Relaxed point defects in YZr5N4 (C2/m)

Each is one defect in a periodic cell, named by the atoms that it adds and removes. Nearby atoms may have rearranged, and its site needn't be the most stable one. Unless it was free, the lattice is the bulk crystal's, which may come from another functional.

One interstitial N atom (N33Y8Zr40), relaxed in r2SCAN with the lattice free:
81
Lattice="1.6505 -6.6215 -6.4603 -1.6505 -6.6215 6.4603 -14.1258 0 -0.041" pbc="T T T"
N -10.214 -6.612 -5.931
Zr -7.984 -6.612 -5.518
N -12.892 -8.253 -4.812
N -5.781 -6.612 -4.769
N -12.892 -4.971 -4.812
Zr -10.66 -8.2 -4.369
Zr -3.542 -6.612 -4.423
Zr -10.66 -5.024 -4.369
Zr -6.249 -8.265 -3.259
Zr -13.235 -6.612 -3.267
Zr -6.249 -4.959 -3.259
N -11.108 -6.612 -2.74
Zr -8.917 -9.943 -2.088
Zr -1.892 -8.272 -2.074
Zr -8.927 -6.612 -2.098
Zr -1.892 -4.952 -2.074
Zr -8.917 -3.281 -2.088
N -6.674 -9.924 -1.731
N 0.353 -8.253 -1.741
N -6.654 -6.612 -1.728
N 0.353 -4.971 -1.741
N -6.674 -3.3 -1.731
Zr -11.526 -8.203 -1.101
Zr -11.526 -5.021 -1.101
Zr -11.554 -11.561 -1.004
Zr -4.491 -9.923 -0.999
Zr -4.487 -6.612 -0.996
Zr -4.491 -3.301 -0.999
Zr -11.554 -1.663 -1.004
N -9.348 -11.585 -0.587
N -2.275 -9.924 -0.568
N -9.326 -8.266 -0.585
N -2.272 -6.612 -0.574
N -9.326 -4.958 -0.585
N -2.275 -3.3 -0.568
N -9.348 -1.639 -0.587
Y -14.118 -9.916 -0.052
Y -14.118 -3.308 -0.052
Y -7.068 -11.578 -0.021
Y -7.055 -8.269 -0.019
Y -0.006 -6.612 0.005
Y -7.055 -4.955 -0.019
Y -7.068 -1.646 -0.021
N -4.794 -11.582 0.535
N -11.842 -9.931 0.534
N -4.787 -8.267 0.543
N -11.84 -6.612 0.491
N -4.787 -4.957 0.543
N -11.842 -3.293 0.534
N -4.794 -1.642 0.535
Zr -9.648 -9.922 0.943
Zr -9.648 -3.302 0.943
Zr -2.584 -11.57 0.965
Zr -2.581 -8.269 0.965
Zr -9.63 -6.612 0.962
Zr -2.581 -4.955 0.965
Zr -2.584 -1.653 0.965
N -7.439 -9.924 1.693
N -14.499 -8.271 1.665
N -7.431 -6.612 1.69
N -14.499 -4.953 1.665
N -7.439 -3.3 1.693
Zr -5.176 -9.928 2.048
Zr -12.239 -8.282 2.007
Zr -5.178 -6.612 2.044
Zr -12.239 -4.942 2.007
Zr -5.176 -3.296 2.048
Zr -0.836 -9.887 3.225
Zr -7.902 -8.27 3.198
Zr -14.94 -6.612 3.183
Zr -7.902 -4.954 3.198
Zr -0.836 -3.337 3.225
Zr -3.546 -8.271 4.383
Zr -10.589 -6.612 4.371
Zr -3.546 -4.952 4.383
N -1.283 -8.269 4.738
N -8.339 -6.612 4.72
N -1.283 -4.954 4.738
Zr -6.147 -6.612 5.456
N -3.938 -6.612 5.888
Y -1.66 -6.612 6.423
